Relaxed surfaces of Ir2AlReY4CaH24 (R3m)

Miller indices refer to the conventional cell with roughly a = 4.9 Å, c = 48.2 Å. A slab's termination, or an adsorbate's site, needn't be the most stable one. Unless it was free, the lattice is the bulk crystal's, which may come from another functional.

A (0001) slab (1 Al, 1 Ca, 24 H, 2 Ir, 1 Re and 4 Y atoms), relaxed in r2SCAN with the first 16 atoms held:
33
Lattice="4.8859 0 0 -2.443 4.2313 0 0 0 29.5379" pbc="T T F"
Y 0 0 11.688
H -1.176 2.142 11.698
H 1.176 2.142 11.698
H 0 4.179 11.698
Ir 0 2.821 12.654
H 0 1.457 13.612
H -1.181 3.503 13.612
H 1.181 3.503 13.612
H 1.267 0.732 15.621
H 3.619 0.732 15.621
Y 0 2.821 15.615
H 2.443 2.768 15.621
Ir 2.443 1.41 16.58
H 2.443 0.048 17.54
H 1.263 2.092 17.54
H 3.623 2.092 17.54
H 0 1.404 7.833
H -1.227 3.529 7.833
H 1.227 3.529 7.833
Ca 2.443 1.41 8.196
Al 0 0 8.766
H 1.143 0.66 9.895
H 3.743 0.66 9.895
H 2.443 2.911 9.895
Y 2.443 1.41 19.437
H 0 1.411 19.813
H -1.221 3.526 19.813
H 1.221 3.526 19.813
Re 0 0 20.887
Y 0 2.821 21.743
H 1.233 0.712 21.922
H 3.653 0.712 21.922
H 2.443 2.808 21.922

A (11-20) slab (5 Al, 5 Ca, 120 H, 10 Ir, 5 Re and 20 Y atoms), relaxed in r2SCAN:
165
Lattice="8.4626 0 0 2.8209 16.1444 0 0 0 27.5712" pbc="T T F"
H 9.074 7.155 7.556
H 2.067 9.529 7.556
H 7.689 5.314 7.723
H 3.557 11.38 7.75
H 4.899 0.925 7.81
H 4.823 13.212 7.781
H 6.384 15.279 7.805
H 6.257 3.303 7.86
Al 9.906 8.302 8.504
H 2.679 7.132 8.717
H 8.505 9.317 8.676
Ca 7.01 7.375 8.834
Y 1.223 5.328 8.922
H 5.587 5.334 8.946
H 5.504 11.385 8.873
H 2.748 13.26 8.922
H 8.341 15.221 8.915
Ir 4.195 0.051 9.017
H 2.837 1.059 8.961
H 8.503 3.338 8.965
Ir 4.141 12.304 8.978
Re 7.043 4.352 9.061
Y 10.032 11.143 9.083
Y 4.54 2.871 9.172
Y 4.405 15.121 9.16
H 9.182 7.239 9.811
H 2.07 9.228 9.851
H 2.159 3.265 10.024
H 3.529 5.309 10.011
H 6.288 9.35 10.041
H 7.799 11.23 10.149
H 9.162 13.137 10.124
H 0.686 0.991 10.176
H 4.976 0.955 10.211
H 7.767 5.432 10.231
H 4.947 7.272 10.15
H 3.527 11.267 10.155
H 4.881 13.211 10.194
H 6.382 15.184 10.209
H 10.626 15.223 10.172
H 6.42 3.254 10.289
H 1.375 5.331 11.249
Ca 2.764 7.535 11.202
Y 8.462 3.013 11.342
Re 2.817 4.331 11.281
H 6.946 7.289 11.282
Al 5.628 8.404 11.277
H 4.267 9.388 11.285
Y 5.628 11.284 11.299
Ir 8.481 12.193 11.324
H 7.141 13.164 11.315
Y 8.486 15.178 11.331
Ir 0.009 0.032 11.364
H 7.118 0.983 11.355
H 4.241 3.292 11.396
Y 5.644 5.4 11.362
H 9.83 11.205 11.367
H 4.2 15.221 11.417
H 6.331 9.394 12.442
H 0.669 0.996 12.549
H 2.122 3.312 12.549
H 4.976 7.311 12.452
H 7.789 11.275 12.517
H 9.167 13.159 12.495
H 10.611 15.229 12.544
H 4.95 0.992 12.613
H 6.338 3.268 12.581
H 3.494 5.328 12.554
H 7.78 5.346 12.551
H 9.228 7.256 12.641
H 2.128 9.357 12.597
H 3.571 11.284 12.612
H 4.949 13.195 12.612
H 6.402 15.21 12.615
Ir 4.261 0.03 13.786
H 2.898 0.996 13.786
Y 4.255 2.992 13.786
H 8.487 3.309 13.786
Re 7.051 4.336 13.786
H 5.595 5.314 13.786
Y 1.421 5.361 13.786
H 2.744 7.228 13.786
Ca 7.038 7.585 13.786
Al 9.923 8.367 13.786
H 8.559 9.366 13.786
H 5.604 11.278 13.786
Y 9.902 11.264 13.786
Ir 4.254 12.24 13.786
H 2.889 13.204 13.786
Y 4.264 15.203 13.786
H 8.435 15.213 13.786
H 9.228 7.256 14.93
H 0.669 0.996 15.023
H 4.95 0.992 14.958
H 2.122 3.312 15.022
H 6.338 3.268 14.99
H 3.494 5.328 15.017
H 7.78 5.346 15.021
H 2.128 9.357 14.974
H 3.571 11.284 14.959
H 4.949 13.195 14.959
H 6.402 15.21 14.956
H 10.611 15.229 15.027
H 4.976 7.311 15.119
H 6.331 9.394 15.129
H 7.789 11.275 15.054
H 9.167 13.159 15.077
Ir 0.009 0.032 16.207
H 7.118 0.983 16.216
Y 8.462 3.013 16.229
H 4.241 3.292 16.175
Y 5.644 5.4 16.209
H 9.83 11.205 16.204
Ir 8.481 12.193 16.247
H 4.2 15.221 16.154
Y 8.486 15.178 16.24
Re 2.817 4.331 16.29
H 1.375 5.331 16.322
H 6.946 7.289 16.289
Al 5.628 8.404 16.295
H 4.267 9.388 16.287
Y 5.628 11.284 16.272
H 7.141 13.164 16.256
Ca 2.764 7.535 16.369
H 6.42 3.254 17.282
H 7.767 5.432 17.34
H 0.686 0.991 17.395
H 4.976 0.955 17.36
H 4.947 7.272 17.421
H 7.799 11.23 17.422
H 3.527 11.267 17.416
H 9.162 13.137 17.447
H 4.881 13.211 17.377
H 6.382 15.184 17.362
H 10.626 15.223 17.399
H 2.159 3.265 17.547
H 6.288 9.35 17.531
H 3.529 5.309 17.561
H 2.07 9.228 17.72
H 9.182 7.239 17.76
Y 4.54 2.871 18.399
Y 4.405 15.121 18.411
Re 7.043 4.352 18.51
Y 10.032 11.143 18.489
Ir 4.195 0.051 18.554
H 2.837 1.059 18.61
H 8.503 3.338 18.606
Y 1.223 5.328 18.649
H 5.587 5.334 18.625
Ir 4.141 12.304 18.593
H 2.748 13.26 18.649
Ca 7.01 7.375 18.737
H 5.504 11.385 18.698
H 8.341 15.221 18.657
H 2.679 7.132 18.855
H 8.505 9.317 18.895
Al 9.906 8.302 19.067
H 6.257 3.303 19.711
H 4.899 0.925 19.761
H 7.689 5.314 19.848
H 3.557 11.38 19.821
H 4.823 13.212 19.79
H 6.384 15.279 19.767
H 9.074 7.155 20.016
H 2.067 9.529 20.016

A (10-17) slab (3 Al, 3 Ca, 72 H, 6 Ir, 3 Re and 12 Y atoms), relaxed in r2SCAN with the first 42 atoms held:
99
Lattice="4.8859 0 0 -2.443 18.9241 0 0 0 27.4866" pbc="T T F"
Ir 2.443 8.244 11.539
Ca 2.443 2.737 11.6
H 0 2.554 11.827
H -1.176 11.865 11.773
H 1.176 11.865 11.773
H 1.193 0.461 12.146
H 3.693 0.461 12.146
H 2.443 9.772 12.202
Al 0 4.208 12.353
H 1.267 7.782 12.617
H 3.619 7.782 12.617
H 0 17.276 12.618
Y 2.443 17.055 12.763
H 0 5.757 13.004
H -1.263 15 13.221
H 1.263 15 13.221
Re 0 18.911 13.282
H 1.137 3.581 13.506
H 3.749 3.581 13.506
Y 0 12.977 13.604
H 2.443 13.01 13.646
Y 0 1.612 13.941
H 2.443 1.59 13.993
H -1.181 10.913 14.067
H 1.181 10.913 14.067
Ir 2.443 14.536 14.304
Y 2.443 8.891 14.449
H -1.229 18.386 14.434
H 1.229 18.386 14.434
H 0 8.927 14.489
H 1.263 6.898 14.87
H 3.623 6.898 14.87
H 2.443 16.066 14.965
Ir 0 10.452 15.148
Ca 0 4.944 15.21
H 2.443 4.762 15.436
H -1.267 14.073 15.383
H 1.267 14.073 15.383
H 1.25 2.668 15.756
H 3.636 2.668 15.756
H 0 11.98 15.812
Al 2.443 6.416 15.963
H 1.172 2.182 7.535
H 3.714 2.182 7.535
Ca 0 0.408 8.127
H 2.443 0.227 8.221
H -1.193 17.023 8.518
H 1.193 17.023 8.518
Al 2.443 2.054 8.58
H 2.443 14.95 9.047
H 2.443 3.489 9.449
Y 0 15.065 9.359
H -1.159 12.74 9.52
H 1.159 12.74 9.52
Re 2.443 16.613 9.699
H 1.329 1.333 9.842
H 3.556 1.333 9.842
H 0 10.715 9.964
Y 2.443 10.846 10.284
H 2.443 18.244 10.349
Y 0 18.384 10.356
H 1.246 8.704 10.457
H 3.64 8.704 10.457
Ir 0 12.266 10.616
H 2.443 6.702 10.903
H -1.217 16.167 10.884
H 1.217 16.167 10.884
Y 0 6.697 11.136
H 1.144 4.822 11.247
H 3.742 4.822 11.247
H 0 13.772 11.289
H 0 0.606 16.221
H -1.159 9.995 16.236
H 1.159 9.995 16.236
H 2.443 8.045 16.43
Y 2.443 0.263 16.531
H -1.223 17.204 16.763
H 1.223 17.204 16.763
Re 0 2.25 16.855
H 1.281 5.721 17.029
H 3.604 5.721 17.029
H 0 15.158 17.194
Y 2.443 3.765 17.435
Y 2.443 15.239 17.388
H -1.268 13.121 17.625
H 1.268 13.121 17.625
H 0 3.816 17.666
Ir 0 16.711 17.82
H 1.277 1.784 17.997
H 3.609 1.784 17.997
H 2.443 10.944 18.03
Y 0 11.346 18.017
H 0 18.177 18.595
Ir 2.443 12.526 18.671
H -1.096 16.289 18.971
H 1.096 16.289 18.971
H 2.443 13.966 19.445
H -1.324 12.087 19.806
H 1.324 12.087 19.806

A (10-14) slab (3 Al, 3 Ca, 72 H, 6 Ir, 3 Re and 12 Y atoms), relaxed in r2SCAN with the first 33 atoms held:
99
Lattice="4.8859 0 0 0 17.1018 0 0 0 25.3976" pbc="T T F"
Ca 2.443 4.773 11.644
H 2.443 0.272 11.714
H 1.193 2.433 11.698
H 3.693 2.433 11.698
H 1.18 6.754 11.724
H 3.706 6.754 11.724
Y 0 8.792 11.734
Y 0 0.026 11.809
H 0 4.547 11.827
H 2.443 8.818 11.78
H 1.262 10.849 11.787
H 3.624 10.849 11.787
H 0 12.988 11.818
Y 2.443 12.964 11.77
H 1.18 15.022 11.824
H 3.706 15.022 11.824
Re 2.443 1.73 12.708
Al 0 6.052 12.692
Ir 2.443 10.169 12.747
Ir 0 14.34 12.783
H 1.214 0.974 13.724
H 3.672 0.974 13.724
H 2.443 3.147 13.741
Y 0 3.18 13.695
H 1.137 5.196 13.686
H 3.749 5.196 13.686
H 0 7.429 13.654
H 1.267 9.49 13.704
H 3.619 9.49 13.704
H 2.443 11.523 13.718
H 1.176 13.659 13.74
H 3.71 13.659 13.74
H 0 15.696 13.753
H 2.443 3.139 7.412
H 1.276 5.35 7.487
H 3.61 5.35 7.487
H 1.247 0.908 7.576
H 3.639 0.908 7.576
Ca 0 3.037 7.562
H 0 7.396 7.588
H 1.187 9.425 7.611
H 3.699 9.425 7.611
H 2.443 11.579 7.615
H 1.269 13.635 7.595
H 3.617 13.635 7.595
H 0 15.889 7.686
Y 2.443 7.321 7.899
Y 0 11.562 7.98
Y 2.443 15.866 7.996
Al 2.443 4.531 8.434
Ir 0 8.738 8.576
Ir 2.443 12.957 8.574
Re 0 0.278 8.657
H 1.289 3.694 9.4
H 3.597 3.694 9.4
H 2.443 5.901 9.476
H 1.133 8.068 9.591
H 3.753 8.068 9.591
H 0 10.045 9.616
H 1.308 12.331 9.62
H 3.578 12.331 9.62
H 2.443 14.26 9.594
H 0 1.709 9.67
H 1.222 16.685 9.727
H 3.664 16.685 9.727
Y 2.443 1.737 9.808
H 0 1.764 15.598
H 1.18 4.044 15.677
H 3.706 4.044 15.677
H 0 10.151 15.744
H 1.224 12.253 15.74
H 3.662 12.253 15.74
H 1.21 16.44 15.745
H 3.675 16.44 15.745
Ca 0 6.319 15.829
H 2.443 14.368 15.769
Y 2.443 1.28 15.918
H 2.443 5.951 16.017
H 1.291 8.1 15.996
H 3.595 8.1 15.996
Y 2.443 10.236 16.007
Y 0 14.33 15.987
Re 0 3.179 16.642
Ir 0 11.558 16.664
Ir 2.443 15.759 16.689
Al 2.443 7.516 17.107
H 1.346 2.543 17.587
H 3.54 2.543 17.587
Y 2.443 4.58 17.629
H 1.101 10.946 17.726
H 3.785 10.946 17.726
H 0 12.825 17.72
H 1.361 15.098 17.728
H 3.525 15.098 17.728
H 0 4.479 17.822
H 1.292 6.448 17.849
H 3.594 6.448 17.849
H 2.443 17.042 17.754
H 2.443 8.942 17.898
